Relaxed surfaces of TbRhH3 (Cmcm)

Miller indices refer to the conventional cell with roughly a = 3.8 Å, b = 11.3 Å, c = 4.7 Å. A slab's termination, or an adsorbate's site, needn't be the most stable one. Unless it was free, the lattice is the bulk crystal's, which may come from another functional.

A (010) slab (12 H, 4 Rh and 4 Tb atoms), relaxed in r2SCAN:
20
Lattice="3.8174 0 0 0 4.6589 0 0 0 25.2748" pbc="T T F"
H 0 0.022 7.623
H 0 2.308 7.623
Tb 1.909 3.494 8.429
Rh 0 1.165 8.841
H 1.909 1.165 8.862
Rh 0 3.494 10.734
H 1.909 3.494 10.722
Tb 1.909 1.165 11.258
H 0 0.016 11.918
H 0 2.314 11.918
H 1.909 2.345 13.357
H 1.909 4.643 13.357
Tb 0 3.494 14.017
Rh 1.909 1.165 14.541
H 0 1.165 14.553
H 0 3.494 16.413
Rh 1.909 3.494 16.434
Tb 0 1.165 16.845
H 1.909 2.351 17.652
H 1.909 4.637 17.652

A (010) slab with O added as an adsorbate (24 H, 1 O, 8 Rh and 8 Tb atoms), relaxed in r2SCAN with the first 20 atoms held:
41
Lattice="3.8174 4.6589 0 -3.8174 4.6589 0 0 0 25.2748" pbc="T T F"
H 0 0.022 6.373
H 0 2.308 6.373
H 0 4.681 6.373
H 0 6.967 6.373
Tb -1.909 3.494 7.179
Tb 1.909 3.494 7.179
Rh 0 1.165 7.591
H -1.909 5.824 7.612
Rh 0 5.824 7.591
H 1.909 5.824 7.612
H -1.909 3.494 9.472
Rh 0 3.494 9.484
H 1.909 3.494 9.472
Rh 0 8.153 9.484
Tb -1.909 5.824 10.008
Tb 1.909 5.824 10.008
H 0 0.016 10.668
H 0 2.314 10.668
H 0 4.674 10.668
H 0 6.973 10.668
H -1.916 4.632 12.146
H 1.914 4.669 12.122
H -1.895 6.961 12.129
H 1.892 7.002 12.152
Tb -0.007 3.482 12.677
Tb 0.009 8.167 12.751
Rh -1.9 5.794 13.34
Rh 1.933 5.824 13.339
H 0.008 1.2 13.402
H -0.02 5.754 13.38
H 0.578 3.499 14.773
H -0.042 7.639 14.861
Rh 2.126 3.476 15.103
Rh -2.412 3.44 15.487
Tb -0.153 1.58 15.811
Tb -0.16 5.384 15.799
H 2.043 4.643 16.318
H -1.795 6.974 16.337
O -0.663 3.497 16.633
H -2.855 4.474 16.651
H 1.107 7.029 16.654

A (010) slab with O added as an adsorbate (24 H, 1 O, 8 Rh and 8 Tb atoms), relaxed in r2SCAN with the first 20 atoms held:
41
Lattice="3.8174 4.6589 0 -3.8174 4.6589 0 0 0 25.2748" pbc="T T F"
H 0 0.022 6.373
H 0 2.308 6.373
H 0 4.681 6.373
H 0 6.967 6.373
Tb -1.909 3.494 7.179
Tb 1.909 3.494 7.179
Rh 0 1.165 7.591
H -1.909 5.824 7.612
Rh 0 5.824 7.591
H 1.909 5.824 7.612
H -1.909 3.494 9.472
Rh 0 3.494 9.484
H 1.909 3.494 9.472
Rh 0 8.153 9.484
Tb -1.909 5.824 10.008
Tb 1.909 5.824 10.008
H 0 0.016 10.668
H 0 2.314 10.668
H 0 4.674 10.668
H 0 6.973 10.668
H -1.917 2.348 12.146
H -1.917 4.64 12.146
H 1.915 4.677 12.127
H -1.903 6.971 12.127
Tb -0.01 3.494 12.677
Tb 0.01 8.153 12.74
Rh -1.889 5.809 13.34
Rh 1.929 5.838 13.34
H -0.001 1.204 13.394
H -0.001 5.785 13.394
H 0.563 3.494 14.76
H -0.016 8.153 14.889
Rh 2.105 3.494 15.097
Rh -2.331 3.494 15.489
Tb -0.132 1.573 15.806
Tb -0.132 5.415 15.806
H 2.051 4.658 16.325
H -1.766 6.99 16.325
O -0.588 3.494 16.635
H -2.693 4.57 16.645
H 1.124 7.077 16.645

A (010) slab with O added as an adsorbate (24 H, 1 O, 8 Rh and 8 Tb atoms), relaxed in r2SCAN with the first 20 atoms held:
41
Lattice="3.8174 4.6589 0 -3.8174 4.6589 0 0 0 25.2748" pbc="T T F"
H 0 0.022 6.373
H 0 2.308 6.373
H 0 4.681 6.373
H 0 6.967 6.373
Tb -1.909 3.494 7.179
Tb 1.909 3.494 7.179
Rh 0 1.165 7.591
H -1.909 5.824 7.612
Rh 0 5.824 7.591
H 1.909 5.824 7.612
H -1.909 3.494 9.472
Rh 0 3.494 9.484
H 1.909 3.494 9.472
Rh 0 8.153 9.484
Tb -1.909 5.824 10.008
Tb 1.909 5.824 10.008
H 0 0.016 10.668
H 0 2.314 10.668
H 0 4.674 10.668
H 0 6.973 10.668
H 1.909 2.345 12.11
H -1.909 2.356 12.13
H -1.909 4.655 12.127
H 1.908 4.652 12.072
Tb 0.008 3.508 12.775
Tb -0.008 8.167 12.774
H -0.039 1.182 13.315
Rh -1.909 5.845 13.307
H 0.041 5.84 13.316
Rh 1.909 5.819 13.274
Rh 1.909 3.586 15.118
Rh -1.91 3.464 15.193
H -0.107 3.518 15.151
H 0.104 8.178 15.151
Tb 0.084 1.208 15.637
Tb -0.086 5.866 15.637
H 1.91 4.769 16.302
H 1.905 6.984 16.396
H -1.909 4.471 16.454
O -1.909 6.75 16.846
H 1.909 2.751 17.543

A (010) slab with O2H added as an adsorbate (25 H, 2 O, 8 Rh and 8 Tb atoms), relaxed in r2SCAN with the first 20 atoms held:
43
Lattice="3.8174 4.6589 0 -3.8174 4.6589 0 0 0 25.2748" pbc="T T F"
H 0 0.022 6.373
H 0 2.308 6.373
H 0 4.681 6.373
H 0 6.967 6.373
Tb -1.909 3.494 7.179
Tb 1.909 3.494 7.179
Rh 0 1.165 7.591
H -1.909 5.824 7.612
Rh 0 5.824 7.591
H 1.909 5.824 7.612
H -1.909 3.494 9.472
Rh 0 3.494 9.484
H 1.909 3.494 9.472
Rh 0 8.153 9.484
Tb -1.909 5.824 10.008
Tb 1.909 5.824 10.008
H 0 0.016 10.668
H 0 2.314 10.668
H 0 4.674 10.668
H 0 6.973 10.668
H 1.908 2.35 12.09
H -1.911 2.351 12.092
H -1.912 4.628 12.08
H 1.905 4.646 12.101
Tb -0.005 3.46 12.769
Tb 0.003 8.188 12.768
Rh -1.891 5.817 13.267
H -0.007 5.824 13.304
Rh 1.897 5.83 13.283
H 0.002 1.163 13.417
H -0.005 3.46 15.14
Rh 1.893 3.486 15.112
H -0.013 8.188 15.135
Rh -1.91 3.502 15.166
Tb -0.01 5.834 15.62
Tb -0.052 1.15 16.025
H 1.785 4.563 16.336
H -1.853 7.038 16.328
H -1.842 4.615 16.398
H 1.814 7.066 16.395
O 3.159 5.317 18.032
O 0.245 1.801 18.253
H -0.352 2.471 18.614

A (010) slab with O2H added as an adsorbate (25 H, 2 O, 8 Rh and 8 Tb atoms), relaxed in r2SCAN with the first 20 atoms held:
43
Lattice="3.8174 4.6589 0 -3.8174 4.6589 0 0 0 25.2748" pbc="T T F"
H 0 0.022 6.373
H 0 2.308 6.373
H 0 4.681 6.373
H 0 6.967 6.373
Tb -1.909 3.494 7.179
Tb 1.909 3.494 7.179
Rh 0 1.165 7.591
H -1.909 5.824 7.612
Rh 0 5.824 7.591
H 1.909 5.824 7.612
H -1.909 3.494 9.472
Rh 0 3.494 9.484
H 1.909 3.494 9.472
Rh 0 8.153 9.484
Tb -1.909 5.824 10.008
Tb 1.909 5.824 10.008
H 0 0.016 10.668
H 0 2.314 10.668
H 0 4.674 10.668
H 0 6.973 10.668
H 1.911 2.339 12.101
H -1.913 4.652 12.105
H 1.905 4.655 12.119
H 1.899 6.992 12.102
Tb -0.012 3.476 12.747
Tb 0.003 8.164 12.778
Rh -1.87 5.821 13.3
Rh 1.916 5.833 13.307
H 0.009 5.788 13.445
H -0.022 1.191 13.457
H 0.419 3.402 14.88
Rh -2.128 3.485 15.081
Rh 2.102 3.483 15.083
H -0.04 8.305 15.18
Tb -0.063 5.316 15.874
Tb -0.03 1.567 16.007
H 1.517 6.902 16.151
H 2.135 4.622 16.32
H -1.581 6.96 16.253
H -2.208 4.599 16.373
O 0.168 3.391 17.346
H -1.677 3.03 17.76
O -0.85 2.642 18.108

A (010) slab (24 H, 8 Rh and 8 Tb atoms), relaxed in r2SCAN with the first 20 atoms held:
40
Lattice="3.8174 4.6589 0 -3.8174 4.6589 0 0 0 25.2748" pbc="T T F"
H 0 0.022 6.373
H 0 2.308 6.373
H 0 4.681 6.373
H 0 6.967 6.373
Tb -1.909 3.494 7.179
Tb 1.909 3.494 7.179
Rh 0 1.165 7.591
H -1.909 5.824 7.612
Rh 0 5.824 7.591
H 1.909 5.824 7.612
H -1.909 3.494 9.472
Rh 0 3.494 9.484
H 1.909 3.494 9.472
Rh 0 8.153 9.484
Tb -1.909 5.824 10.008
Tb 1.909 5.824 10.008
H 0 0.016 10.668
H 0 2.314 10.668
H 0 4.674 10.668
H 0 6.973 10.668
H -1.914 2.343 12.098
H 1.902 2.341 12.097
H -1.915 4.643 12.098
H 1.903 4.646 12.098
Tb -0.007 3.493 12.764
Tb -0.007 8.153 12.764
H -0.003 1.164 13.297
Rh -1.916 5.822 13.282
H -0.011 5.823 13.294
Rh 1.902 5.823 13.284
Rh -1.919 3.492 15.18
H -0.013 3.491 15.153
Rh 1.897 3.491 15.179
H -0.009 8.15 15.152
Tb -0.015 1.161 15.59
Tb -0.013 5.821 15.587
H -1.92 2.35 16.402
H 1.896 2.347 16.397
H -1.921 4.635 16.399
H 1.892 4.633 16.399

A (010) slab with N added as an adsorbate (24 H, 1 N, 8 Rh and 8 Tb atoms), relaxed in RPBE with the first 26 atoms held:
41
Lattice="3.8648 4.7249 0 -3.8648 4.7249 0 0 0 25.3997" pbc="T T F"
H 0 0.026 6.369
H 0 2.337 6.369
H 0 4.75 6.369
H 0 7.062 6.369
Tb -1.932 3.544 7.186
Tb 1.932 3.544 7.186
Rh 0 1.181 7.598
H -1.932 5.906 7.619
Rh 0 5.906 7.598
H 1.932 5.906 7.619
H -1.932 3.544 9.502
Rh 0 3.544 9.518
H 1.932 3.544 9.502
Rh 0 8.269 9.518
Tb -1.932 5.906 10.045
Tb 1.932 5.906 10.045
H 0 0.014 10.712
H 0 2.349 10.712
H 0 4.739 10.712
H 0 7.073 10.712
H -1.932 2.376 12.188
H 1.932 2.376 12.188
H -1.932 4.711 12.188
H 1.932 4.711 12.188
Tb 0 3.544 12.854
Tb 0 8.269 12.854
H 0 1.181 13.421
Rh -1.926 5.906 13.386
Rh 1.926 5.906 13.386
H 0 5.906 13.514
Rh -1.932 3.544 15.209
Rh 1.932 3.544 15.209
H 0 3.551 15.234
H 0 8.261 15.234
Tb 0 5.906 15.868
Tb 0 1.181 15.998
H -1.956 2.456 16.464
H 1.956 2.456 16.464
H -1.908 4.632 16.464
H 1.908 4.632 16.464
N 0 1.181 18.042

A (010) slab with N added as an adsorbate (24 H, 1 N, 8 Rh and 8 Tb atoms), relaxed in RPBE with the first 26 atoms held:
41
Lattice="3.8648 4.7249 0 -3.8648 4.7249 0 0 0 25.3997" pbc="T T F"
H 0 0.026 6.369
H 0 2.337 6.369
H 0 4.75 6.369
H 0 7.062 6.369
Tb -1.932 3.544 7.186
Tb 1.932 3.544 7.186
Rh 0 1.181 7.598
H -1.932 5.906 7.619
Rh 0 5.906 7.598
H 1.932 5.906 7.619
H -1.932 3.544 9.502
Rh 0 3.544 9.518
H 1.932 3.544 9.502
Rh 0 8.269 9.518
Tb -1.932 5.906 10.045
Tb 1.932 5.906 10.045
H 0 0.014 10.712
H 0 2.349 10.712
H 0 4.739 10.712
H 0 7.073 10.712
H -1.932 2.376 12.188
H 1.932 2.376 12.188
H -1.932 4.711 12.188
H 1.932 4.711 12.188
Tb 0 3.544 12.854
Tb 0 8.269 12.854
Rh -1.932 5.908 13.385
Rh 1.933 5.904 13.367
H -0.041 1.187 13.461
H 0.041 5.912 13.461
H -0.051 3.557 15.248
H 0.052 8.282 15.248
Rh -1.932 3.493 15.28
Rh 1.933 3.604 15.272
Tb 0.126 1.212 15.864
Tb -0.124 5.937 15.863
H 1.933 4.794 16.46
H 1.934 7.064 16.486
H -1.931 4.481 16.584
N -1.931 6.893 16.892
H 1.934 2.672 17.785

A (010) slab with H added as an adsorbate (25 H, 8 Rh and 8 Tb atoms), relaxed in RPBE with the first 26 atoms held:
41
Lattice="3.8648 4.7249 0 -3.8648 4.7249 0 0 0 25.3997" pbc="T T F"
H 0 0.026 6.369
H 0 2.337 6.369
H 0 4.75 6.369
H 0 7.062 6.369
Tb -1.932 3.544 7.186
Tb 1.932 3.544 7.186
Rh 0 1.181 7.598
H -1.932 5.906 7.619
Rh 0 5.906 7.598
H 1.932 5.906 7.619
H -1.932 3.544 9.502
Rh 0 3.544 9.518
H 1.932 3.544 9.502
Rh 0 8.269 9.518
Tb -1.932 5.906 10.045
Tb 1.932 5.906 10.045
H 0 0.014 10.712
H 0 2.349 10.712
H 0 4.739 10.712
H 0 7.073 10.712
H -1.932 2.376 12.188
H 1.932 2.376 12.188
H -1.932 4.711 12.188
H 1.932 4.711 12.188
Tb 0 3.544 12.854
Tb 0 8.269 12.854
H 0.011 1.177 13.439
Rh -1.932 5.851 13.422
H -0.011 5.902 13.439
Rh 1.932 5.964 13.387
H 1.932 5.087 14.835
H -1.932 6.467 15.099
Rh 1.932 3.431 15.367
Rh -1.932 3.495 15.367
H -0.003 3.456 15.363
H 0.003 8.181 15.363
Tb -0.039 1.092 15.832
Tb 0.039 5.817 15.832
H -1.932 4.661 16.615
H 1.932 7.039 16.599
H 1.932 4.356 16.827

A (010) slab with H added as an adsorbate (25 H, 8 Rh and 8 Tb atoms), relaxed in RPBE with the first 26 atoms held:
41
Lattice="3.8648 4.7249 0 -3.8648 4.7249 0 0 0 25.3997" pbc="T T F"
H 0 0.026 6.369
H 0 2.337 6.369
H 0 4.75 6.369
H 0 7.062 6.369
Tb -1.932 3.544 7.186
Tb 1.932 3.544 7.186
Rh 0 1.181 7.598
H -1.932 5.906 7.619
Rh 0 5.906 7.598
H 1.932 5.906 7.619
H -1.932 3.544 9.502
Rh 0 3.544 9.518
H 1.932 3.544 9.502
Rh 0 8.269 9.518
Tb -1.932 5.906 10.045
Tb 1.932 5.906 10.045
H 0 0.014 10.712
H 0 2.349 10.712
H 0 4.739 10.712
H 0 7.073 10.712
H -1.932 2.376 12.188
H 1.932 2.376 12.188
H -1.932 4.711 12.188
H 1.932 4.711 12.188
Tb 0 3.544 12.854
Tb 0 8.269 12.854
H 0.006 1.201 13.419
Rh -1.921 5.898 13.416
H 0.006 5.886 13.419
Rh 1.944 5.915 13.416
H 0.469 3.544 15.063
Rh 2.076 3.544 15.29
H -0.015 8.269 15.251
Rh -2.143 3.544 15.558
Tb -0.06 1.312 15.737
Tb -0.06 5.775 15.737
H -0.68 3.544 16.231
H 1.993 4.718 16.518
H -1.872 7.095 16.518
H -2.267 4.723 16.735
H 1.598 7.089 16.735

A (010) slab (24 H, 8 Rh and 8 Tb atoms), relaxed in RPBE with the first 26 atoms held:
40
Lattice="3.8648 4.7249 0 -3.8648 4.7249 0 0 0 25.3997" pbc="T T F"
H 0 0.026 6.369
H 0 2.337 6.369
H 0 4.75 6.369
H 0 7.062 6.369
Tb -1.932 3.544 7.186
Tb 1.932 3.544 7.186
Rh 0 1.181 7.598
H -1.932 5.906 7.619
Rh 0 5.906 7.598
H 1.932 5.906 7.619
H -1.932 3.544 9.502
Rh 0 3.544 9.518
H 1.932 3.544 9.502
Rh 0 8.269 9.518
Tb -1.932 5.906 10.045
Tb 1.932 5.906 10.045
H 0 0.014 10.712
H 0 2.349 10.712
H 0 4.739 10.712
H 0 7.073 10.712
H -1.932 2.376 12.188
H 1.932 2.376 12.188
H -1.932 4.711 12.188
H 1.932 4.711 12.188
Tb 0 3.544 12.854
Tb 0 8.269 12.854
H 0 1.181 13.447
Rh -1.932 5.841 13.393
H 0 5.906 13.447
Rh 1.932 5.971 13.393
H 1.932 5.243 15.018
H -1.932 6.57 15.017
Rh 1.932 3.543 15.222
Rh -1.932 3.544 15.372
H 0.131 3.544 15.405
H -0.131 8.269 15.405
Tb 0 1.182 15.836
Tb 0 5.907 15.836
H -1.932 2.366 16.608
H -1.932 4.723 16.607

A (010) slab with OH added as an adsorbate (25 H, 1 O, 8 Rh and 8 Tb atoms), relaxed in RPBE with the first 26 atoms held:
42
Lattice="3.8648 4.7249 0 -3.8648 4.7249 0 0 0 25.3997" pbc="T T F"
H 0 0.026 6.369
H 0 2.337 6.369
H 0 4.75 6.369
H 0 7.062 6.369
Tb -1.932 3.544 7.186
Tb 1.932 3.544 7.186
Rh 0 1.181 7.598
H -1.932 5.906 7.619
Rh 0 5.906 7.598
H 1.932 5.906 7.619
H -1.932 3.544 9.502
Rh 0 3.544 9.518
H 1.932 3.544 9.502
Rh 0 8.269 9.518
Tb -1.932 5.906 10.045
Tb 1.932 5.906 10.045
H 0 0.014 10.712
H 0 2.349 10.712
H 0 4.739 10.712
H 0 7.073 10.712
H -1.932 2.376 12.188
H 1.932 2.376 12.188
H -1.932 4.711 12.188
H 1.932 4.711 12.188
Tb 0 3.544 12.854
Tb 0 8.269 12.854
H 0 1.181 13.418
Rh -1.94 5.906 13.38
Rh 1.94 5.906 13.38
H 0 5.906 13.508
Rh -1.932 3.543 15.266
Rh 1.932 3.543 15.266
H 0 3.578 15.258
H 0 8.234 15.258
Tb 0 1.181 15.746
Tb 0 5.906 16.181
H -1.844 2.434 16.508
H 1.844 2.434 16.508
H -2.021 4.653 16.508
H 2.021 4.653 16.508
O 0 5.911 18.229
H 0 5.923 19.191

A (010) slab (24 H, 8 Rh and 8 Tb atoms), relaxed in RPBE with the first 26 atoms held:
40
Lattice="3.8648 4.7249 0 -3.8648 4.7249 0 0 0 25.3997" pbc="T T F"
H 0 0.026 6.369
H 0 2.337 6.369
H 0 4.75 6.369
H 0 7.062 6.369
Tb -1.932 3.544 7.186
Tb 1.932 3.544 7.186
Rh 0 1.181 7.598
H -1.932 5.906 7.619
Rh 0 5.906 7.598
H 1.932 5.906 7.619
H -1.932 3.544 9.502
Rh 0 3.544 9.518
H 1.932 3.544 9.502
Rh 0 8.269 9.518
Tb -1.932 5.906 10.045
Tb 1.932 5.906 10.045
H 0 0.014 10.712
H 0 2.349 10.712
H 0 4.739 10.712
H 0 7.073 10.712
H -1.932 2.376 12.188
H 1.932 2.376 12.188
H -1.932 4.711 12.188
H 1.932 4.711 12.188
Tb 0 3.544 12.854
Tb 0 8.269 12.854
H 0 1.181 13.398
Rh -1.932 5.906 13.382
H 0 5.906 13.398
Rh 1.932 5.906 13.382
Rh -1.932 3.544 15.303
H 0 3.544 15.279
Rh 1.932 3.544 15.303
H 0 8.269 15.279
Tb 0 1.181 15.714
Tb 0 5.906 15.714
H -1.932 2.387 16.533
H 1.932 2.387 16.533
H -1.932 4.701 16.533
H 1.932 4.701 16.533
